Relaxed structures from a DFT study of MoO2Cl2 adsorbed on bare Al(111)

They can include metastable forms and reference structures, such as a clean host or a free molecule. Learned potentials proposed many of the starting structures, and made any amorphous part.

The free adsorbate (2 Cl, 1 Mo and 2 O atoms), relaxed in r2SCAN+rVV10:
5
pbc="F F F"
Mo 0.055 -0.011 -0.091
O 1.689 0.291 -0.308
O -0.542 -0.527 -1.568
Cl -0.988 1.884 0.526
Cl -0.214 -1.637 1.441

A slab (64 Al, 2 Cl, 1 Mo and 2 O atoms), relaxed in r2SCAN+rVV10 with the first 32 atoms held:
69
Lattice="11.281 0 0 -5.6405 9.7697 0 0 0 28" pbc="T T F"
Al 0 1.628 5
Al 2.82 1.628 5
Al 5.641 1.628 5
Al 8.461 1.628 5
Al -1.41 4.071 5
Al 1.41 4.071 5
Al 4.23 4.071 5
Al 7.051 4.071 5
Al -2.82 6.513 5
Al 0 6.513 5
Al 2.82 6.513 5
Al 5.641 6.513 5
Al -4.23 8.956 5
Al -1.41 8.956 5
Al 1.41 8.956 5
Al 4.23 8.956 5
Al 1.41 0.814 7.303
Al 4.23 0.814 7.303
Al 7.051 0.814 7.303
Al 9.871 0.814 7.303
Al 0 3.257 7.303
Al 2.82 3.257 7.303
Al 5.641 3.257 7.303
Al 8.461 3.257 7.303
Al -1.41 5.699 7.303
Al 1.41 5.699 7.303
Al 4.23 5.699 7.303
Al 7.051 5.699 7.303
Al -2.82 8.141 7.303
Al 0 8.141 7.303
Al 2.82 8.141 7.303
Al 5.641 8.141 7.303
Al -1.389 2.41 9.628
Al 1.425 2.406 9.622
Al 4.221 2.431 9.562
Al 7.048 2.435 9.577
Al -2.838 4.915 9.596
Al -0.002 4.88 9.577
Al 2.844 4.884 9.593
Al 5.644 4.9 9.583
Al -4.227 7.344 9.625
Al -1.404 7.319 9.621
Al 1.389 7.3 9.634
Al 4.242 7.332 9.635
Al -2.825 9.75 9.598
Al -0.007 9.749 9.611
Al 2.825 9.75 9.604
Al 0.015 0.021 9.653
Al -1.568 4.003 11.844
Al 2.871 1.573 11.909
Al 5.65 1.616 11.884
Al 8.442 1.587 11.916
Al 1.602 4.005 11.853
Al 4.311 4.068 11.869
Al 7.006 4.069 11.865
Al -1.4 8.969 11.91
Al 1.418 8.969 11.915
Al -2.78 6.534 11.969
Al 2.812 6.532 11.985
Al 5.658 6.559 11.962
Al -4.248 9.015 11.98
Al 4.274 9.007 11.977
Al 0.031 1.797 12.27
O -1.318 5.67 12.765
O 1.351 5.679 12.781
Al 0.01 6.89 13.129
Mo 0.014 4.05 13.734
Cl -0.003 6.548 15.285
Cl 0.025 2.626 15.513

A slab (64 Al, 2 Cl, 1 Mo and 2 O atoms), relaxed in rev-vdW-DF2 with the first 32 atoms held:
69
Lattice="11.4311 0 0 -5.7155 9.8996 0 0 0 28.3724" pbc="T T F"
Al 0 1.65 5.066
Al 2.857 1.65 5.066
Al 5.716 1.65 5.066
Al 8.573 1.65 5.066
Al -1.429 4.125 5.066
Al 1.429 4.125 5.066
Al 4.286 4.125 5.066
Al 7.145 4.125 5.066
Al -2.857 6.6 5.066
Al 0 6.6 5.066
Al 2.857 6.6 5.066
Al 5.716 6.6 5.066
Al -4.286 9.075 5.066
Al -1.429 9.075 5.066
Al 1.429 9.075 5.066
Al 4.286 9.075 5.066
Al 1.429 0.825 7.4
Al 4.286 0.825 7.4
Al 7.145 0.825 7.4
Al 10.002 0.825 7.4
Al 0 3.3 7.4
Al 2.858 3.3 7.4
Al 5.716 3.3 7.4
Al 8.573 3.3 7.4
Al -1.429 5.775 7.4
Al 1.429 5.775 7.4
Al 4.286 5.775 7.4
Al 7.145 5.775 7.4
Al -2.857 8.249 7.4
Al 0 8.249 7.4
Al 2.858 8.249 7.4
Al 5.716 8.249 7.4
Al 2.881 0 9.728
Al 8.581 0.01 9.739
Al 1.441 2.449 9.693
Al -1.439 2.499 9.747
Al 4.303 2.466 9.725
Al -0.03 4.907 9.715
Al 2.87 4.971 9.706
Al 1.477 7.386 9.717
Al 4.252 7.412 9.747
Al 7.119 7.41 9.744
Al -1.51 7.466 9.727
Al -0.014 9.853 9.743
Al 5.707 9.882 9.709
Al 7.157 2.489 9.758
Al 5.709 4.964 9.752
Al -2.828 5.002 9.86
Al -0.069 6.621 11.835
Al 1.485 4.068 11.941
Al 0.057 1.6 12.037
Al -4.251 9.082 12.039
Al 1.478 9.097 12.011
Al 2.927 1.596 12.066
Al 5.75 1.626 12.075
Al 8.622 1.657 12.124
Al 4.267 4.12 12.093
Al 7.146 4.098 12.087
Al 5.525 6.584 12.103
Al 4.274 9.048 12.088
Al -3.092 6.618 12.442
Al -1.289 4.043 12.538
Al -1.366 9.012 12.526
Al 2.68 6.566 12.595
Mo -1.011 6.341 14.139
O -0.893 4.495 14.248
O -2.862 6.552 14.232
Cl 1.573 6.537 14.717
Cl -0.937 8.867 14.795

A slab (64 Al, 2 Cl, 1 Mo and 2 O atoms), relaxed in vdW-DF2 with the first 32 atoms held:
69
Lattice="11.5698 0 0 -5.7849 10.0198 0 0 0 28.7168" pbc="T T F"
Al 0 1.67 5.128
Al 2.892 1.67 5.128
Al 5.785 1.67 5.128
Al 8.678 1.67 5.128
Al -1.446 4.175 5.128
Al 1.446 4.175 5.128
Al 4.338 4.175 5.128
Al 7.231 4.175 5.128
Al -2.892 6.68 5.128
Al 0 6.68 5.128
Al 2.892 6.68 5.128
Al 5.785 6.68 5.128
Al -4.338 9.185 5.128
Al -1.446 9.185 5.128
Al 1.446 9.185 5.128
Al 4.338 9.185 5.128
Al 1.446 0.835 7.49
Al 4.338 0.835 7.49
Al 7.231 0.835 7.49
Al 10.124 0.835 7.49
Al 0 3.34 7.49
Al 2.892 3.34 7.49
Al 5.785 3.34 7.49
Al 8.678 3.34 7.49
Al -1.446 5.845 7.49
Al 1.446 5.845 7.49
Al 4.338 5.845 7.49
Al 7.231 5.845 7.49
Al -2.892 8.349 7.49
Al 0 8.349 7.49
Al 2.892 8.349 7.49
Al 5.785 8.349 7.49
Al -1.434 2.488 9.761
Al 1.427 2.482 9.818
Al 7.239 2.558 9.828
Al 5.788 5.076 9.815
Al 2.838 9.971 9.802
Al 5.732 9.96 9.79
Al 2.927 0.03 9.856
Al 5.757 0.014 9.859
Al 4.36 2.497 9.911
Al 2.814 5.025 9.877
Al -2.826 5.078 9.902
Al 1.39 7.485 9.936
Al 7.208 7.493 9.88
Al -1.508 7.562 9.874
Al -0.024 4.989 10
Al 4.251 7.451 10.007
Al -0.013 1.591 12.146
Al 8.729 1.844 12.131
Al 4.382 4.324 12.115
Al -4.357 9.245 12.051
Al 7.269 4.422 12.152
Al 4.177 9.276 12.18
Al 1.405 9.563 12.223
Al 1.553 3.929 12.279
Al -0.362 7.543 12.333
Al 2.991 1.511 12.375
Al 5.9 1.966 12.359
Al -1.322 4.101 12.454
Al 4.257 6.815 13.327
Al 6.986 6.886 13.397
Al -1.057 9.8 13.652
Al 1.658 6.283 13.751
O -1.408 4.914 14.051
Mo -1.346 6.738 14.535
O -3.17 7.15 14.456
Cl -1.077 9.222 15.834
Cl 0.837 6.239 15.903

The free adsorbate (2 Cl, 1 Mo and 2 O atoms), relaxed in rev-vdW-DF2:
5
pbc="F F F"
Mo 0.054 -0.011 -0.089
O 1.701 0.295 -0.304
O -0.551 -0.531 -1.577
Cl -0.99 1.89 0.526
Cl -0.214 -1.642 1.444

The free adsorbate (2 Cl, 1 Mo and 2 O atoms), relaxed in vdW-DF2:
5
pbc="F F F"
Mo 0.058 -0.012 -0.096
O 1.726 0.299 -0.31
O -0.558 -0.539 -1.601
Cl -1.007 1.917 0.538
Cl -0.219 -1.665 1.469

A slab (64 Al, 2 Cl, 1 Mo and 2 O atoms), relaxed in rev-vdW-DF2 with the first 32 atoms held:
69
Lattice="11.4311 0 0 -5.7155 9.8996 0 0 0 28.3724" pbc="T T F"
Al 0 1.65 5.066
Al 2.857 1.65 5.066
Al 5.716 1.65 5.066
Al 8.573 1.65 5.066
Al -1.429 4.125 5.066
Al 1.429 4.125 5.066
Al 4.286 4.125 5.066
Al 7.145 4.125 5.066
Al -2.857 6.6 5.066
Al 0 6.6 5.066
Al 2.857 6.6 5.066
Al 5.716 6.6 5.066
Al -4.286 9.075 5.066
Al -1.429 9.075 5.066
Al 1.429 9.075 5.066
Al 4.286 9.075 5.066
Al 1.429 0.825 7.4
Al 4.286 0.825 7.4
Al 7.145 0.825 7.4
Al 10.002 0.825 7.4
Al 0 3.3 7.4
Al 2.858 3.3 7.4
Al 5.716 3.3 7.4
Al 8.573 3.3 7.4
Al -1.429 5.775 7.4
Al 1.429 5.775 7.4
Al 4.286 5.775 7.4
Al 7.145 5.775 7.4
Al -2.857 8.249 7.4
Al 0 8.249 7.4
Al 2.858 8.249 7.4
Al 5.716 8.249 7.4
Al 4.289 2.452 9.677
Al 7.152 2.459 9.702
Al 0.002 4.943 9.716
Al 2.897 4.945 9.71
Al -2.876 4.981 9.72
Al 5.729 4.957 9.708
Al -4.284 7.441 9.744
Al -2.859 9.868 9.719
Al -0.001 9.867 9.738
Al 2.874 9.871 9.737
Al 0.022 0.017 9.793
Al -1.392 2.427 9.762
Al 1.448 2.421 9.75
Al -1.42 7.409 9.755
Al 1.405 7.386 9.773
Al 4.31 7.428 9.758
Al 5.747 1.618 12.032
Al -1.582 4.029 11.993
Al 1.661 4.029 11.996
Al 4.395 4.118 12.022
Al 7.12 4.114 12.025
Al 2.933 1.569 12.055
Al 8.572 1.593 12.086
Al -2.808 6.618 12.116
Al 2.882 6.626 12.135
Al 5.755 6.658 12.124
Al -1.408 9.074 12.06
Al 1.463 9.079 12.074
Al -4.305 9.146 12.154
Al 4.355 9.138 12.171
Al 0.062 1.824 12.533
O -1.302 5.748 12.868
O 1.38 5.758 12.881
Al 0.031 6.987 13.229
Mo 0.041 4.166 13.87
Cl 0.028 6.497 15.402
Cl 0.061 2.719 15.647

A slab (64 Al, 2 Cl, 1 Mo and 2 O atoms), relaxed in vdW-DF2 with the first 32 atoms held:
69
Lattice="11.5698 0 0 -5.7849 10.0198 0 0 0 28.7168" pbc="T T F"
Al 0 1.67 5.128
Al 2.892 1.67 5.128
Al 5.785 1.67 5.128
Al 8.678 1.67 5.128
Al -1.446 4.175 5.128
Al 1.446 4.175 5.128
Al 4.338 4.175 5.128
Al 7.231 4.175 5.128
Al -2.892 6.68 5.128
Al 0 6.68 5.128
Al 2.892 6.68 5.128
Al 5.785 6.68 5.128
Al -4.338 9.185 5.128
Al -1.446 9.185 5.128
Al 1.446 9.185 5.128
Al 4.338 9.185 5.128
Al 1.446 0.835 7.49
Al 4.338 0.835 7.49
Al 7.231 0.835 7.49
Al 10.124 0.835 7.49
Al 0 3.34 7.49
Al 2.892 3.34 7.49
Al 5.785 3.34 7.49
Al 8.678 3.34 7.49
Al -1.446 5.845 7.49
Al 1.446 5.845 7.49
Al 4.338 5.845 7.49
Al 7.231 5.845 7.49
Al -2.892 8.349 7.49
Al 0 8.349 7.49
Al 2.892 8.349 7.49
Al 5.785 8.349 7.49
Al 4.36 2.486 9.779
Al 7.258 2.494 9.81
Al 0 5.007 9.831
Al 5.808 5.02 9.83
Al -1.465 7.488 9.843
Al -2.907 9.987 9.815
Al 0.001 9.984 9.817
Al 2.928 9.988 9.848
Al 0.023 0.024 9.913
Al -1.393 2.474 9.899
Al 1.481 2.481 9.9
Al 2.93 4.998 9.865
Al -2.904 5.056 9.87
Al 1.428 7.456 9.858
Al 4.369 7.511 9.891
Al 7.22 7.528 9.872
Al 5.847 1.616 12.141
Al -1.403 9.144 12.142
Al 1.457 9.162 12.15
Al 3.023 1.529 12.179
Al 8.675 1.577 12.225
Al -1.619 4.067 12.213
Al 4.522 4.172 12.181
Al 7.236 4.153 12.182
Al 1.829 4.056 12.289
Al -2.807 6.703 12.337
Al 2.947 6.741 12.345
Al 5.849 6.747 12.328
Al -4.379 9.258 12.314
Al 4.401 9.249 12.373
Al 0.111 1.863 12.646
O -1.278 5.837 13.103
O 1.452 5.858 13.124
Al 0.073 7.076 13.444
Mo 0.07 4.095 14.086
Cl 0.05 7.356 15.599
Cl 0.05 2.718 15.958

A slab (64 Al atoms), relaxed in vdW-DF2 with the first 32 atoms held:
64
Lattice="11.5698 0 0 -5.7849 10.0198 0 0 0 28.7168" pbc="T T F"
Al 0 1.67 5.128
Al 2.892 1.67 5.128
Al 5.785 1.67 5.128
Al 8.678 1.67 5.128
Al -1.446 4.175 5.128
Al 1.446 4.175 5.128
Al 4.338 4.175 5.128
Al 7.231 4.175 5.128
Al -2.892 6.68 5.128
Al 0 6.68 5.128
Al 2.892 6.68 5.128
Al 5.785 6.68 5.128
Al -4.338 9.185 5.128
Al -1.446 9.185 5.128
Al 1.446 9.185 5.128
Al 4.338 9.185 5.128
Al 1.446 0.835 7.49
Al 4.338 0.835 7.49
Al 7.231 0.835 7.49
Al 10.124 0.835 7.49
Al 0 3.34 7.49
Al 2.892 3.34 7.49
Al 5.785 3.34 7.49
Al 8.678 3.34 7.49
Al -1.446 5.845 7.49
Al 1.446 5.845 7.49
Al 4.338 5.845 7.49
Al 7.231 5.845 7.49
Al -2.892 8.349 7.49
Al 0 8.349 7.49
Al 2.892 8.349 7.49
Al 5.785 8.349 7.49
Al 10.145 2.421 9.773
Al 1.502 2.464 9.843
Al 7.213 2.518 9.823
Al -2.868 4.989 9.822
Al 0.009 4.965 9.763
Al -1.447 7.487 9.784
Al 1.367 7.575 9.845
Al 2.845 9.996 9.821
Al 5.738 0.03 9.876
Al 4.336 2.548 9.931
Al 2.929 5.101 9.871
Al 5.802 5.111 9.95
Al -4.29 7.525 9.872
Al 4.305 7.573 9.947
Al -5.705 9.979 9.857
Al -2.831 9.96 10.075
Al 8.661 1.564 12.129
Al -1.378 3.973 12.094
Al 1.418 4.164 12.124
Al -0.273 6.521 12.137
Al 0.059 1.538 12.189
Al 7.447 4.089 12.217
Al -2.657 8.006 12.239
Al 5.764 1.945 12.285
Al 2.423 6.794 12.289
Al 4.25 9.166 12.298
Al 1.139 9.333 12.282
Al 2.88 1.841 12.407
Al 4.319 4.535 12.367
Al 6.581 6.596 12.446
Al -1.32 9.957 13.573
Al 4.454 6.988 13.968
